Relaxed structures: P-4m2 InGaAs2(112) [zincblende (110)] on R-3m Sr2NBr(10-14)

2 cells of InGaAs2(112) on 3 of Sr2NBr(10-14), with [11-1] along [20-2-1]; the film is strained by +3.1% and +0.8% in the plane and −0.9% along its normal. The learned potential PET-MAD placed the film on the substrate, for up to three pairs of terminations. DFT then relaxed up to 6 Å on each side of the interface, with the rest of the substrate held and the rest of the film rigid, and the same atoms of each slab alone.

The strained slab of P-4m2 InGaAs2(112) [zincblende (110)] alone (44 As, 22 Ga and 22 In atoms), relaxed in r2SCAN+rVV10:
88
Lattice="0 8.5768 0 -11.7692 0 0 0 0 34.56" pbc="T T F"
As -11.005 2.284 6.694
As -5.121 2.284 6.694
As -10.785 6.298 6.829
As -4.901 6.298 6.829
In -6.184 8.541 7.385
In -0.299 8.541 7.385
Ga -6.219 4.328 7.5
Ga -0.334 4.328 7.5
In -9.569 2.131 8.917
In -3.683 2.131 8.917
As -8.144 4.375 8.989
As -2.26 4.375 8.988
Ga -9.587 6.432 8.994
Ga -3.703 6.433 8.994
As -8.133 8.475 9.117
As -2.249 8.475 9.117
As -11.062 6.493 11.016
As -5.177 6.493 11.016
As -11.023 2.014 11.141
As -5.138 2.013 11.141
In -6.585 4.238 11.122
In -0.701 4.238 11.122
Ga -6.626 8.555 11.112
Ga -0.742 8.555 11.112
As -8.12 0.034 13.081
As -2.235 0.034 13.081
Ga -9.572 2.089 13.159
Ga -3.688 2.089 13.159
As -8.121 4.142 13.236
As -2.237 4.142 13.236
In -9.549 6.378 13.159
In -3.665 6.378 13.159
As -11.062 2.146 15.142
As -5.178 2.146 15.142
Ga -6.63 4.2 15.22
Ga -0.745 4.2 15.22
In -6.607 8.489 15.22
In -0.722 8.489 15.22
As -11.064 6.253 15.298
As -5.179 6.253 15.298
As -8.12 4.257 17.203
As -2.235 4.257 17.203
In -9.549 2.023 17.281
In -3.665 2.023 17.281
Ga -9.572 6.311 17.281
Ga -3.688 6.311 17.281
As -8.121 8.365 17.359
As -2.237 8.365 17.359
In -6.607 4.135 19.342
In -0.722 4.135 19.342
As -11.062 6.368 19.265
As -5.178 6.368 19.265
Ga -6.63 8.423 19.342
Ga -0.745 8.423 19.342
As -11.064 1.899 19.42
As -5.179 1.899 19.42
As -8.12 8.48 21.326
As -2.235 8.48 21.326
Ga -9.572 1.957 21.403
Ga -3.688 1.957 21.403
In -9.549 6.246 21.403
In -3.665 6.246 21.403
As -8.121 4.011 21.481
As -2.237 4.011 21.481
As -11.022 2.032 23.415
As -5.137 2.032 23.415
Ga -6.621 4.074 23.45
Ga -0.736 4.074 23.45
In -6.587 8.387 23.44
In -0.702 8.387 23.44
As -11.052 6.139 23.547
As -5.167 6.139 23.547
As -8.134 4.148 25.443
As -2.25 4.148 25.443
In -9.568 1.911 25.64
In -3.683 1.911 25.64
Ga -9.575 6.205 25.574
Ga -3.691 6.205 25.574
As -8.134 8.259 25.582
As -2.25 8.259 25.582
Ga -6.219 8.305 27.089
Ga -0.335 8.305 27.089
In -6.191 4.084 27.168
In -0.306 4.084 27.168
As -10.785 6.325 27.73
As -4.9 6.325 27.73
As -10.99 1.773 27.875
As -5.105 1.773 27.875
